Relaxed point defects in Ga2MoO6 (P42/mnm)

Each is one defect in a periodic cell, named by the atoms that it adds and removes. Nearby atoms may have rearranged, and its site needn't be the most stable one. Unless it was free, the lattice is the bulk crystal's, which may come from another functional.

One interstitial Ni atom (Ga20Mo10NiO60, charge +2, atomic moments summing to 1.9 μB), loosely relaxed in r2SCAN:
91
Lattice="4.58 0 -8.8531 9.1599 4.58 0 4.58 -9.1599 0" pbc="T T T"
O 7.757 -5.909 -8.851
O 10.541 -3.288 -8.84
O 15.128 -3.19 -8.827
Mo 13.722 -0.029 -8.831
O 7.657 -1.206 -8.71
O 14.624 -5.431 -7.451
O 8.243 -8.26 -7.408
O 9.932 -5.46 -7.387
Ga 11.709 -5.48 -7.372
O 12.731 -3.833 -7.374
O 8.244 -3.668 -7.431
Ga 6.772 -2.419 -7.389
Ga 11.473 -2.298 -7.405
O 5.336 -0.973 -7.366
O 10.101 -0.947 -7.43
O 14.64 -0.893 -7.43
Ni 6.802 0.266 -7.395
O 12.842 0.891 -7.448
O 8.542 0.964 -7.381
Ga 11.484 2.306 -7.373
Ga 16.063 -2.219 -7.344
Ga 9.084 -4.589 -5.877
O 15.18 -3.158 -5.858
O 12.355 -1.403 -5.851
O 7.669 -1.303 -5.887
Ga 9.294 -0.055 -5.858
Ga 13.722 -0.017 -5.86
O 12.276 3.172 -5.85
O 7.731 -5.96 -5.809
O 12.433 -5.938 -5.756
Ga 13.871 -4.524 -5.841
O 5.958 -3.235 -5.82
O 10.573 -3.233 -5.817
Ga 4.429 -0.069 -5.835
O 5.993 1.249 -5.823
O 10.622 1.375 -5.835
O 10.069 -5.573 -4.465
O 8.25 -3.598 -4.453
Mo 6.831 2.182 -4.498
O 8.23 -8.232 -4.392
O 5.487 -5.541 -4.419
O 12.867 -3.632 -4.401
Mo 6.844 -2.255 -4.421
Mo 11.477 -2.343 -4.44
O 5.449 -0.971 -4.399
O 10.083 -0.975 -4.404
O 8.261 0.907 -4.446
O 12.834 0.928 -4.402
O 10.128 3.654 -4.412
Mo 6.861 -6.868 -4.341
Mo 11.433 2.238 -4.349
Ga 9.165 -4.559 -3.069
O 5.96 -7.783 -2.965
O 12.34 -5.995 -3.014
O 7.772 -5.938 -2.994
Ga 13.724 -4.669 -2.997
Ga 4.608 -4.602 -2.996
O 5.99 -3.228 -2.99
O 10.585 -3.212 -2.997
O 3.187 -1.387 -2.95
O 7.726 -1.402 -3.001
O 12.344 -1.36 -3.001
Ga 4.569 -0.006 -2.955
Ga 9.153 -0.039 -2.984
O 6.013 1.349 -2.989
O 10.532 1.38 -3.002
O 10.125 -5.512 -1.507
Ga 11.424 -2.178 -1.493
Ga 7.014 2.244 -1.522
Ga 6.85 -6.902 -1.377
O 5.434 -5.507 -1.381
O 8.338 -3.673 -1.412
O 3.643 -3.581 -1.405
O 12.77 -3.635 -1.429
Ga 6.883 -2.357 -1.441
Ga 2.25 -2.137 -1.38
O 5.482 -0.971 -1.356
O 10.022 -0.915 -1.444
O 8.286 0.838 -1.434
O 3.713 0.897 -1.416
O 9.956 3.666 -1.411
Mo 9.395 -4.602 -0.158
O 7.881 -5.941 -0.099
Mo 4.48 -4.501 -0.082
Mo 13.591 -4.485 -0.055
O 5.92 -7.891 -0.006
O 7.819 -1.417 -0.002
Mo 4.703 0.088 -0.018
O 10.517 1.345 -0.039
O 6.023 1.385 -0.036
O 7.739 3.241 -0.016

One interstitial Ni atom (Ga20Mo10NiO60, charge +4), loosely relaxed in r2SCAN:
91
Lattice="4.58 0 -8.8531 9.1599 4.58 0 4.58 -9.1599 0" pbc="T T T"
O 12.341 -1.34 -8.829
Mo 13.698 0.016 -8.841
O 10.577 1.335 -8.816
O 10.673 -7.984 -8.676
O 7.644 -1.164 -8.669
O 8.272 -8.246 -7.465
Ga 11.48 -6.593 -7.398
O 10.004 -5.45 -7.424
O 14.636 -5.505 -7.447
O 8.313 -3.681 -7.424
O 12.883 -3.698 -7.447
Ga 6.826 -2.561 -7.369
Ga 11.474 -2.339 -7.395
Ga 16 -2.232 -7.412
O 5.368 -1.006 -7.399
O 10.033 -0.91 -7.441
O 14.604 -0.857 -7.433
Ni 6.863 0.007 -7.364
O 12.844 0.947 -7.427
O 8.362 1.012 -7.389
Ga 11.449 2.303 -7.317
O 7.617 -1.18 -6.08
O 6.102 1.19 -6.089
O 7.728 -5.912 -5.858
Ga 9.154 -4.561 -5.891
Ga 13.797 -4.542 -5.884
O 15.165 -3.167 -5.871
O 12.304 -1.373 -5.856
Ga 4.49 -0.004 -5.869
Ga 13.681 -0.008 -5.859
O 12.328 -5.932 -5.822
O 5.976 -3.224 -5.799
O 10.589 -3.216 -5.849
Ga 9.234 -0.007 -5.848
O 10.593 1.365 -5.816
O 12.31 3.203 -5.824
O 8.274 -8.165 -4.467
O 10.068 -5.585 -4.484
O 8.251 -3.547 -4.471
Mo 6.871 -6.791 -4.448
O 5.456 -5.525 -4.408
O 12.866 -3.615 -4.421
Mo 11.445 -2.325 -4.435
O 5.463 -0.962 -4.422
O 10.015 -0.98 -4.413
O 12.83 0.949 -4.391
O 8.249 0.963 -4.43
Mo 11.442 2.272 -4.378
O 10.079 3.649 -4.447
Mo 6.751 -2.336 -4.315
Mo 6.976 2.35 -4.348
O 6.054 -7.765 -2.968
O 7.766 -5.923 -3.033
O 12.359 -5.915 -3.009
Ga 4.508 -4.631 -2.963
Ga 9.183 -4.584 -3.013
Ga 13.863 -4.526 -3.028
O 5.966 -3.249 -2.976
O 10.588 -3.236 -3.008
O 7.703 -1.363 -3.003
O 12.281 -1.36 -2.992
O 3.16 -1.347 -2.958
Ga 9.139 -0.01 -2.969
Ga 4.509 0.059 -3.03
O 5.993 1.354 -3.045
O 10.531 1.398 -3
Ga 6.934 -6.918 -1.452
O 8.334 -3.682 -1.457
O 12.868 -3.573 -1.451
Ga 11.371 -2.195 -1.468
Ga 6.828 2.252 -1.476
O 5.45 -5.56 -1.39
O 10.075 -5.521 -1.432
O 3.688 -3.585 -1.382
Ga 6.977 -2.348 -1.409
Ga 2.236 -2.206 -1.426
O 5.462 -1.004 -1.431
O 9.966 -0.896 -1.428
O 3.763 0.897 -1.396
O 8.233 0.939 -1.418
O 9.99 3.709 -1.413
O 7.78 -5.914 -0.058
Mo 4.579 -4.576 -0.054
Mo 13.501 -4.549 -0.098
Mo 4.8 -0.04 -0.085
O 3.166 -5.897 -0.015
Mo 9.211 -4.57 -0.016
O 5.996 -3.252 -0.014
O 10.56 -3.218 -0.019
O 10.533 1.357 -0.043
O 7.73 3.241 -0.002

One interstitial Ni atom (Ga20Mo10NiO60, atomic moments summing to 3.8 μB), loosely relaxed in r2SCAN:
91
Lattice="4.58 0 -8.8531 9.1599 4.58 0 4.58 -9.1599 0" pbc="T T T"
O 15.138 -3.212 -8.85
Mo 13.696 -0.023 -8.851
O 12.344 -1.37 -8.842
O 10.611 -7.864 -8.746
O 7.709 -1.292 -8.739
O 8.267 -8.238 -7.407
Ga 11.509 -6.629 -7.4
O 14.635 -5.496 -7.433
O 10.035 -5.447 -7.411
O 8.284 -3.708 -7.415
O 12.871 -3.688 -7.434
Ga 6.8 -2.533 -7.38
Ga 11.448 -2.333 -7.386
Ga 16.034 -2.252 -7.387
O 5.299 -1.053 -7.377
O 10.052 -0.919 -7.406
O 14.613 -0.892 -7.428
Ni 6.869 0.002 -7.376
O 12.843 0.916 -7.427
O 8.442 1.056 -7.384
Ga 11.45 2.296 -7.354
O 7.674 -1.302 -5.955
Ga 9.155 -4.573 -5.874
Ga 13.782 -4.566 -5.879
O 15.153 -3.184 -5.864
O 12.324 -1.387 -5.863
Ga 4.488 -0.002 -5.852
Ga 13.702 -0.007 -5.867
O 6.06 1.297 -5.949
O 7.746 -5.943 -5.841
O 12.347 -5.915 -5.83
O 5.965 -3.257 -5.826
O 10.575 -3.211 -5.845
Ga 9.24 -0.012 -5.845
O 10.602 1.367 -5.827
O 12.292 3.198 -5.829
O 8.248 -8.205 -4.416
Mo 6.852 -6.839 -4.415
O 10.061 -5.562 -4.449
O 5.467 -5.529 -4.412
O 8.262 -3.596 -4.44
O 12.857 -3.628 -4.422
Mo 6.848 -2.274 -4.399
Mo 11.468 -2.315 -4.415
O 10.061 -0.957 -4.4
O 5.473 -0.94 -4.428
O 8.255 0.933 -4.43
O 12.821 0.933 -4.4
Mo 6.89 2.277 -4.421
Mo 11.445 2.278 -4.378
O 10.081 3.649 -4.424
O 6 -7.773 -2.966
O 12.344 -5.963 -3.012
O 7.756 -5.946 -2.99
Ga 4.574 -4.579 -2.965
Ga 9.164 -4.587 -2.99
Ga 13.774 -4.58 -2.986
O 5.979 -3.208 -2.977
O 10.584 -3.224 -2.996
O 3.183 -1.377 -2.963
O 7.734 -1.369 -2.974
O 12.333 -1.367 -2.983
Ga 4.557 0.019 -2.984
Ga 9.153 -0.011 -2.963
O 5.991 1.367 -2.999
O 10.54 1.393 -2.979
Ga 6.897 -2.336 -1.451
Ga 11.428 -2.249 -1.461
Ga 6.871 2.288 -1.491
Ga 6.896 -6.919 -1.434
O 5.461 -5.524 -1.403
O 10.067 -5.494 -1.434
O 8.315 -3.666 -1.441
O 3.69 -3.63 -1.404
O 12.847 -3.641 -1.448
Ga 2.272 -2.229 -1.413
O 5.47 -0.938 -1.432
O 10.011 -0.922 -1.428
O 3.722 0.889 -1.413
O 8.253 0.904 -1.424
O 10.027 3.697 -1.427
O 7.792 -5.901 -0.051
O 3.193 -5.921 -0.004
Mo 4.576 -4.579 -0.034
Mo 9.207 -4.554 -0.014
Mo 13.599 -4.583 -0.036
O 5.968 -3.237 -0.002
Mo 4.726 0.001 -0.03
O 6.011 1.345 -0.002
O 10.525 1.324 -0.043
O 7.734 3.233 -0.01

One interstitial Ni atom (Ga20Mo10NiO60, charge +1, atomic moments summing to 2.9 μB), loosely relaxed in r2SCAN:
91
Lattice="4.58 0 -8.8531 9.1599 4.58 0 4.58 -9.1599 0" pbc="T T T"
Mo 13.683 -0.02 -8.852
O 12.337 -1.369 -8.847
O 10.61 -7.87 -8.743
O 7.71 -1.293 -8.731
O 8.272 -8.242 -7.425
Ga 11.509 -6.629 -7.403
O 10.03 -5.45 -7.413
O 14.636 -5.498 -7.434
O 8.282 -3.705 -7.414
O 12.873 -3.689 -7.434
Ga 6.79 -2.544 -7.389
Ga 11.453 -2.338 -7.388
Ga 16.017 -2.249 -7.391
O 5.301 -1.054 -7.395
O 10.046 -0.915 -7.412
O 14.607 -0.889 -7.43
Ni 6.872 -0.001 -7.367
O 12.843 0.921 -7.426
O 8.443 1.053 -7.387
Ga 11.452 2.3 -7.352
Ga 9.156 -4.572 -5.875
Ga 13.781 -4.566 -5.879
O 15.156 -3.185 -5.858
O 12.321 -1.386 -5.861
O 7.671 -1.302 -5.931
Ga 4.496 -0.005 -5.85
Ga 13.701 -0.011 -5.866
O 6.059 1.292 -5.946
O 7.741 -5.945 -5.84
O 12.343 -5.918 -5.829
O 5.967 -3.25 -5.81
O 10.577 -3.209 -5.842
Ga 9.245 -0.001 -5.842
O 10.609 1.37 -5.824
O 12.299 3.205 -5.827
O 8.25 -8.202 -4.422
Mo 6.858 -6.835 -4.415
O 10.059 -5.563 -4.449
O 5.468 -5.532 -4.412
O 8.265 -3.593 -4.44
O 12.857 -3.629 -4.417
Mo 6.859 -2.267 -4.403
Mo 11.468 -2.316 -4.417
O 10.062 -0.955 -4.401
O 5.476 -0.943 -4.423
O 8.258 0.939 -4.428
O 12.825 0.936 -4.399
Mo 6.892 2.283 -4.42
Mo 11.451 2.276 -4.379
O 10.082 3.644 -4.426
O 6 -7.782 -2.97
O 7.754 -5.951 -3.002
O 12.344 -5.958 -3.012
Ga 4.575 -4.583 -2.968
Ga 9.17 -4.586 -2.99
Ga 13.783 -4.588 -2.994
O 5.984 -3.211 -2.997
O 10.588 -3.221 -2.997
O 3.185 -1.369 -2.961
O 7.729 -1.37 -2.993
O 12.332 -1.366 -2.983
Ga 4.554 0.025 -2.988
Ga 9.161 -0.002 -2.965
O 5.989 1.362 -3.002
O 10.549 1.401 -2.978
Ga 6.899 -2.351 -1.45
Ga 11.412 -2.231 -1.459
Ga 6.865 2.285 -1.492
Ga 6.889 -6.924 -1.429
O 5.46 -5.529 -1.401
O 10.066 -5.498 -1.436
O 8.315 -3.667 -1.448
O 3.695 -3.628 -1.396
O 12.849 -3.635 -1.427
Ga 2.279 -2.228 -1.409
O 5.471 -0.949 -1.419
O 9.998 -0.92 -1.432
O 3.723 0.888 -1.397
O 8.25 0.908 -1.427
O 10.024 3.697 -1.402
O 7.79 -5.903 -0.056
O 10.521 1.322 -0.051
O 3.187 -5.921 -0.001
Mo 4.577 -4.583 -0.034
Mo 9.206 -4.56 -0.013
Mo 13.588 -4.572 -0.042
O 5.97 -3.243 -0.002
O 10.559 -3.215 -0.001
Mo 4.732 -0.005 -0.033
O 6.013 1.34 0
O 7.733 3.241 -0.012

One interstitial Ni atom (Ga20Mo10NiO60, charge +3, atomic moments summing to 1 μB), loosely relaxed in r2SCAN:
91
Lattice="4.58 0 -8.8531 9.1599 4.58 0 4.58 -9.1599 0" pbc="T T T"
O 12.336 -1.351 -8.85
Mo 13.693 0.008 -8.844
O 10.566 1.339 -8.835
O 10.62 -7.914 -8.716
O 7.694 -1.234 -8.708
O 14.64 -5.498 -7.45
O 12.874 -3.692 -7.457
O 8.281 -8.256 -7.446
Ga 11.49 -6.603 -7.398
O 10.021 -5.437 -7.42
O 8.297 -3.699 -7.421
Ga 6.82 -2.549 -7.374
Ga 11.465 -2.327 -7.399
Ga 16.005 -2.243 -7.403
O 5.379 -1 -7.384
O 10.029 -0.894 -7.429
O 14.604 -0.869 -7.444
Ni 6.866 0.008 -7.354
O 12.835 0.937 -7.434
O 8.356 1.011 -7.376
Ga 11.45 2.305 -7.339
O 7.645 -1.268 -5.975
O 6.079 1.277 -5.983
O 7.731 -5.934 -5.853
Ga 9.154 -4.565 -5.886
Ga 13.787 -4.543 -5.885
O 15.155 -3.172 -5.872
O 12.313 -1.375 -5.867
Ga 4.499 0.002 -5.857
Ga 13.69 -0.008 -5.862
O 12.344 -5.914 -5.82
O 5.962 -3.239 -5.803
O 10.58 -3.198 -5.848
Ga 9.226 -0.009 -5.839
O 10.588 1.373 -5.824
O 12.315 3.202 -5.829
O 10.058 -5.568 -4.467
O 8.259 -3.576 -4.455
O 8.251 -8.182 -4.448
Mo 6.865 -6.806 -4.428
O 5.462 -5.525 -4.412
O 12.856 -3.615 -4.426
Mo 6.82 -2.289 -4.376
Mo 11.452 -2.312 -4.427
O 10.046 -0.956 -4.402
O 5.473 -0.942 -4.422
O 8.245 0.948 -4.426
O 12.819 0.943 -4.4
Mo 6.912 2.305 -4.405
Mo 11.444 2.274 -4.387
O 10.086 3.652 -4.449
O 6.014 -7.778 -2.974
O 7.759 -5.943 -3.02
O 12.349 -5.941 -3.037
Ga 4.544 -4.595 -2.972
Ga 9.178 -4.585 -3.005
Ga 13.815 -4.567 -3.032
O 5.975 -3.221 -3.007
O 10.584 -3.22 -3.011
O 3.171 -1.355 -2.963
O 7.724 -1.367 -3.003
O 12.31 -1.356 -2.994
Ga 4.52 0.045 -3.021
Ga 9.148 0.009 -2.967
O 5.98 1.366 -3.024
O 10.536 1.414 -2.99
O 8.326 -3.684 -1.457
O 12.841 -3.594 -1.461
Ga 11.38 -2.193 -1.467
Ga 6.853 2.276 -1.488
Ga 6.895 -6.933 -1.434
O 5.458 -5.539 -1.396
O 10.08 -5.506 -1.435
O 3.688 -3.605 -1.387
Ga 6.949 -2.363 -1.443
Ga 2.261 -2.208 -1.418
O 5.477 -0.982 -1.444
O 9.98 -0.894 -1.431
O 3.734 0.886 -1.386
O 8.234 0.931 -1.422
O 10.006 3.714 -1.4
O 7.79 -5.917 -0.059
Mo 4.578 -4.576 -0.051
Mo 13.534 -4.524 -0.099
Mo 4.775 -0.051 -0.088
O 3.18 -5.914 -0.009
Mo 9.208 -4.569 -0.015
O 5.979 -3.237 -0.014
O 10.559 -3.214 -0.017
O 10.523 1.354 -0.043
O 7.748 3.25 -0.002

One interstitial Ni atom (Ga20Mo10NiO60, charge +4), loosely relaxed in HSE06:
91
Lattice="4.58 0 -8.8531 9.1599 4.58 0 4.58 -9.1599 0" pbc="T T T"
O 12.389 -1.349 -8.821
Mo 13.703 0.048 -8.835
O 10.545 1.337 -8.801
O 10.659 -7.999 -8.678
O 7.659 -1.154 -8.68
O 8.243 -8.26 -7.496
O 14.645 -5.484 -7.467
O 10.053 -0.909 -7.457
Ga 11.445 -6.594 -7.403
O 10 -5.425 -7.427
O 8.325 -3.696 -7.424
O 12.882 -3.731 -7.449
Ga 6.862 -2.564 -7.358
Ga 11.51 -2.345 -7.399
Ga 15.976 -2.226 -7.428
O 5.365 -0.996 -7.413
O 14.617 -0.826 -7.446
Ni 6.856 0.004 -7.378
O 12.835 0.934 -7.446
O 8.356 0.992 -7.388
Ga 11.445 2.304 -7.305
O 7.607 -1.158 -6.112
O 6.094 1.156 -6.125
O 7.729 -5.925 -5.851
Ga 9.158 -4.553 -5.893
Ga 13.803 -4.524 -5.874
O 15.153 -3.141 -5.867
Ga 4.497 -0.026 -5.882
Ga 9.211 0 -5.85
Ga 13.677 -0.014 -5.856
O 12.309 -5.963 -5.819
O 5.978 -3.2 -5.794
O 10.602 -3.197 -5.838
O 12.324 -1.389 -5.834
O 10.586 1.383 -5.802
O 12.316 3.178 -5.821
O 8.254 -8.174 -4.498
Mo 6.892 -6.762 -4.465
O 10.087 -5.558 -4.478
O 8.222 -3.552 -4.48
O 10.086 3.657 -4.456
O 5.479 -5.515 -4.406
O 12.847 -3.623 -4.396
Mo 11.43 -2.345 -4.441
O 5.472 -0.976 -4.394
O 10.032 -0.971 -4.431
O 12.823 0.942 -4.392
O 8.229 0.969 -4.407
Mo 11.44 2.26 -4.363
Mo 6.71 -2.362 -4.283
Mo 7.004 2.38 -4.322
O 7.782 -5.945 -3.062
O 5.982 1.381 -3.05
O 6.069 -7.722 -2.959
O 12.357 -5.922 -3.014
Ga 4.473 -4.667 -2.973
Ga 9.175 -4.569 -3.031
Ga 13.941 -4.495 -3.028
O 5.943 -3.26 -2.979
O 10.574 -3.196 -3.025
O 3.166 -1.364 -2.978
O 7.703 -1.402 -3.006
O 12.278 -1.374 -2.981
Ga 9.129 -0.046 -2.983
Ga 4.483 0.103 -3.047
O 10.529 1.407 -3.027
O 8.325 -3.721 -1.462
Ga 11.364 -2.152 -1.458
Ga 6.79 2.21 -1.457
Ga 6.97 -6.954 -1.437
O 5.456 -5.54 -1.366
O 10.078 -5.509 -1.412
O 12.852 -3.594 -1.419
Ga 7.026 -2.356 -1.382
Ga 2.217 -2.166 -1.409
O 5.488 -1 -1.379
O 9.972 -0.855 -1.43
O 3.783 0.875 -1.418
O 8.229 0.923 -1.401
O 9.987 3.724 -1.441
O 3.677 -3.587 -1.349
O 7.792 -5.931 -0.054
Mo 4.589 -4.568 -0.08
Mo 13.485 -4.551 -0.091
Mo 4.8 -0.067 -0.069
O 3.182 -5.898 -0.004
Mo 9.224 -4.588 -0.016
O 5.997 -3.243 -0.008
O 10.519 -3.205 -0.036
O 10.522 1.378 -0.033
O 7.747 3.225 -0.015

One interstitial Ni atom (Ga20Mo10NiO60, charge +3, atomic moments summing to 1 μB), loosely relaxed in HSE06:
91
Lattice="4.58 0 -8.8531 9.1599 4.58 0 4.58 -9.1599 0" pbc="T T T"
Mo 13.682 0.028 -8.838
O 10.547 1.342 -8.834
O 10.611 -7.925 -8.711
O 7.7 -1.224 -8.7
O 8.267 -8.272 -7.467
O 14.65 -5.486 -7.475
O 12.881 -3.712 -7.474
O 14.601 -0.852 -7.468
O 12.819 0.927 -7.458
Ga 11.475 -6.593 -7.392
O 10.022 -5.419 -7.424
O 8.3 -3.717 -7.424
Ga 6.833 -2.566 -7.359
Ga 11.49 -2.334 -7.404
Ga 15.985 -2.24 -7.409
O 5.378 -0.979 -7.378
O 10.04 -0.882 -7.445
Ni 6.862 0.006 -7.353
O 8.352 0.983 -7.365
Ga 11.45 2.309 -7.327
O 7.633 -1.28 -5.961
O 6.084 1.278 -5.972
Ga 9.158 -4.561 -5.891
Ga 13.792 -4.535 -5.877
O 15.144 -3.155 -5.872
O 12.329 -1.383 -5.858
Ga 4.502 -0.013 -5.863
Ga 13.689 -0.008 -5.857
O 7.725 -5.952 -5.843
O 12.342 -5.922 -5.819
O 5.955 -3.236 -5.799
O 10.596 -3.176 -5.836
Ga 9.213 -0.008 -5.842
O 10.589 1.387 -5.807
O 12.315 3.183 -5.823
O 8.23 -8.197 -4.468
O 10.072 -5.551 -4.468
O 8.242 -3.581 -4.468
O 10.097 3.657 -4.455
Mo 6.876 -6.788 -4.431
O 5.474 -5.53 -4.408
O 12.844 -3.612 -4.406
Mo 6.806 -2.289 -4.365
Mo 11.449 -2.32 -4.429
O 5.479 -0.956 -4.401
O 10.066 -0.941 -4.416
O 12.813 0.94 -4.398
O 8.235 0.953 -4.411
Mo 6.923 2.309 -4.401
Mo 11.441 2.263 -4.375
O 7.764 -5.962 -3.05
O 12.347 -5.951 -3.064
O 6.022 -7.756 -2.967
Ga 4.529 -4.608 -2.979
Ga 9.178 -4.577 -3.022
Ga 13.866 -4.559 -3.036
O 5.969 -3.225 -3.022
O 10.576 -3.183 -3.031
O 3.173 -1.372 -2.97
O 7.729 -1.395 -3.017
O 12.311 -1.357 -2.992
Ga 9.147 -0.003 -2.978
Ga 4.491 0.067 -3.037
O 5.971 1.381 -3.043
O 10.541 1.429 -3.008
O 8.325 -3.717 -1.465
Ga 11.365 -2.147 -1.464
Ga 6.838 2.262 -1.493
Ga 6.908 -6.978 -1.407
O 5.464 -5.529 -1.37
O 10.082 -5.496 -1.429
O 3.684 -3.606 -1.356
O 12.826 -3.602 -1.431
Ga 6.978 -2.393 -1.432
Ga 2.249 -2.165 -1.387
O 5.492 -0.981 -1.408
O 9.98 -0.856 -1.436
O 3.747 0.867 -1.395
O 8.232 0.925 -1.415
O 9.996 3.728 -1.408
O 7.802 -5.931 -0.056
Mo 4.581 -4.575 -0.07
Mo 13.514 -4.521 -0.098
Mo 4.789 -0.061 -0.084
O 3.189 -5.915 0
Mo 9.221 -4.585 -0.013
O 5.979 -3.234 -0.008
O 10.531 -3.206 -0.034
O 7.785 -1.356 -0.004
O 10.511 1.367 -0.035
O 7.758 3.245 -0.012

One interstitial Ni atom (Ga20Mo10NiO60, charge +2, atomic moments summing to 1.9 μB), loosely relaxed in HSE06:
91
Lattice="4.58 0 -8.8531 9.1599 4.58 0 4.58 -9.1599 0" pbc="T T T"
O 10.483 -7.931 -8.837
O 7.771 -5.911 -8.833
O 10.541 -3.298 -8.827
O 15.104 -3.186 -8.846
Mo 13.712 -0.011 -8.832
O 7.662 -1.197 -8.681
O 14.603 -5.422 -7.485
O 14.637 -0.878 -7.473
O 12.827 0.875 -7.486
O 8.227 -8.288 -7.433
O 9.932 -5.434 -7.37
Ga 11.705 -5.436 -7.37
O 12.726 -3.812 -7.369
O 8.226 -3.668 -7.437
Ga 6.72 -2.427 -7.395
Ga 11.51 -2.253 -7.42
O 10.119 -0.951 -7.431
Ni 6.82 0.25 -7.362
O 8.577 0.921 -7.373
Ga 11.492 2.329 -7.372
Ga 16.055 -2.205 -7.334
O 5.344 -0.962 -7.344
Ga 9.046 -4.641 -5.873
Ga 13.903 -4.517 -5.851
O 15.183 -3.145 -5.866
Ga 9.352 -0.067 -5.86
O 12.268 3.153 -5.863
O 7.726 -5.992 -5.813
O 12.42 -5.937 -5.752
O 5.945 -3.243 -5.82
O 10.587 -3.22 -5.771
O 12.367 -1.39 -5.83
O 7.653 -1.317 -5.84
Ga 4.413 -0.122 -5.846
Ga 13.74 -0.032 -5.849
O 5.974 1.268 -5.795
O 10.646 1.382 -5.826
O 8.244 -3.603 -4.472
Mo 11.485 -2.384 -4.454
Mo 6.829 2.174 -4.517
O 8.215 -8.253 -4.409
O 5.512 -5.557 -4.429
O 10.085 -5.557 -4.449
O 12.871 -3.633 -4.385
Mo 6.841 -2.243 -4.433
O 5.448 -0.987 -4.383
O 10.086 -0.978 -4.399
O 8.24 0.911 -4.45
O 12.844 0.936 -4.389
O 10.152 3.648 -4.438
Mo 6.872 -6.888 -4.306
Mo 11.445 2.192 -4.332
Ga 9.176 -4.515 -3.088
O 10.516 1.379 -3.066
O 5.967 -7.776 -2.962
O 7.794 -5.951 -3.049
O 12.329 -6 -3.02
Ga 13.746 -4.75 -3.032
Ga 4.645 -4.652 -3
O 5.983 -3.237 -2.992
O 10.611 -3.17 -2.993
O 7.705 -1.435 -3.015
O 12.363 -1.341 -2.998
Ga 9.13 -0.077 -2.995
Ga 4.552 0.009 -2.967
O 6.006 1.357 -3.006
O 3.184 -1.391 -2.933
O 10.133 -5.501 -1.48
Ga 11.445 -2.083 -1.503
O 10.016 -0.884 -1.45
O 8.278 0.812 -1.456
Ga 7.046 2.236 -1.541
O 5.426 -5.502 -1.358
O 8.333 -3.703 -1.44
O 12.759 -3.619 -1.394
Ga 6.876 -2.399 -1.448
O 3.709 0.893 -1.397
O 9.94 3.685 -1.437
Ga 6.813 -6.904 -1.32
O 3.626 -3.571 -1.342
Ga 2.263 -2.039 -1.342
O 5.483 -0.972 -1.301
Mo 9.41 -4.591 -0.176
O 7.868 -5.933 -0.091
Mo 4.466 -4.465 -0.07
Mo 13.545 -4.453 -0.069
O 10.486 1.37 -0.066
O 7.838 -1.423 -0.035
Mo 4.721 0.11 -0.03
O 6.015 1.392 -0.041
O 7.762 3.228 -0.022

One interstitial Ni atom (Ga20Mo10NiO60, atomic moments summing to 3.9 μB), loosely relaxed in HSE06:
91
Lattice="4.58 0 -8.8531 9.1599 4.58 0 4.58 -9.1599 0" pbc="T T T"
O 7.812 -5.916 -8.845
O 10.57 -3.228 -8.84
O 10.588 -7.844 -8.723
O 7.709 -1.253 -8.717
O 14.646 -5.505 -7.463
O 12.906 -3.721 -7.462
O 10.067 -0.902 -7.452
O 14.651 -0.898 -7.483
O 12.845 0.883 -7.474
O 8.231 -8.23 -7.358
Ga 11.537 -6.547 -7.425
O 10.049 -5.416 -7.395
O 8.317 -3.722 -7.424
Ga 6.843 -2.537 -7.365
Ga 11.527 -2.345 -7.381
Ga 16.085 -2.264 -7.387
O 8.439 1.049 -7.403
O 5.262 -1.002 -7.33
Ni 6.835 0.037 -7.334
Ga 11.457 2.268 -7.344
O 7.671 -1.304 -5.986
Ga 9.186 -4.553 -5.878
Ga 13.77 -4.588 -5.869
O 5.95 -3.264 -5.879
O 12.341 -1.374 -5.866
Ga 4.371 -0.075 -5.86
Ga 13.681 0.032 -5.873
O 6.071 1.337 -5.868
O 7.741 -5.943 -5.799
O 12.359 -5.926 -5.817
O 10.612 -3.158 -5.843
O 15.129 -3.175 -5.826
Ga 9.193 -0.012 -5.836
O 10.583 1.35 -5.812
O 12.24 3.129 -5.827
O 8.24 -3.594 -4.454
O 8.215 -8.224 -4.435
Mo 6.827 -6.815 -4.431
O 5.476 -5.511 -4.427
O 10.067 -5.546 -4.441
O 12.837 -3.612 -4.427
Mo 6.802 -2.279 -4.41
Mo 11.462 -2.306 -4.392
O 5.461 -0.96 -4.401
O 10.055 -0.962 -4.411
O 8.211 0.907 -4.413
O 12.813 0.955 -4.391
Mo 6.843 2.237 -4.434
O 10.086 3.651 -4.414
Mo 11.381 2.241 -4.327
O 12.334 -5.993 -3.067
O 10.575 -3.197 -3.059
O 6.004 -7.733 -2.987
O 7.752 -5.972 -3.024
Ga 9.125 -4.594 -3.026
Ga 13.752 -4.552 -2.976
Ga 4.609 -4.54 -2.994
O 3.164 -1.406 -2.961
O 12.354 -1.332 -3.025
Ga 9.077 -0.099 -2.968
Ga 4.489 0.054 -3
O 5.977 1.371 -3.005
O 10.497 1.352 -3.047
O 5.977 -3.222 -2.912
O 7.713 -1.409 -2.911
O 12.832 -3.636 -1.501
Ga 6.949 -2.391 -1.455
Ga 6.918 2.284 -1.504
O 10.005 3.732 -1.482
Ga 6.9 -6.974 -1.411
O 5.47 -5.516 -1.359
O 10.097 -5.495 -1.426
O 8.356 -3.711 -1.438
Ga 11.51 -2.247 -1.444
Ga 2.245 -2.102 -1.354
O 5.444 -0.927 -1.376
O 10.055 -0.926 -1.415
O 3.724 0.869 -1.412
O 8.276 0.881 -1.408
O 3.675 -3.601 -1.334
O 7.825 -5.905 -0.084
Mo 4.588 -4.545 -0.072
Mo 9.268 -4.573 -0.029
Mo 13.595 -4.581 -0.011
O 10.569 -3.222 -0.008
O 7.809 -1.381 0.001
Mo 4.77 -0.016 -0.016
Mo 9.164 -0.041 -0.003
O 6.01 1.344 -0.018
O 10.526 1.359 -0.045
O 7.759 3.229 -0.017
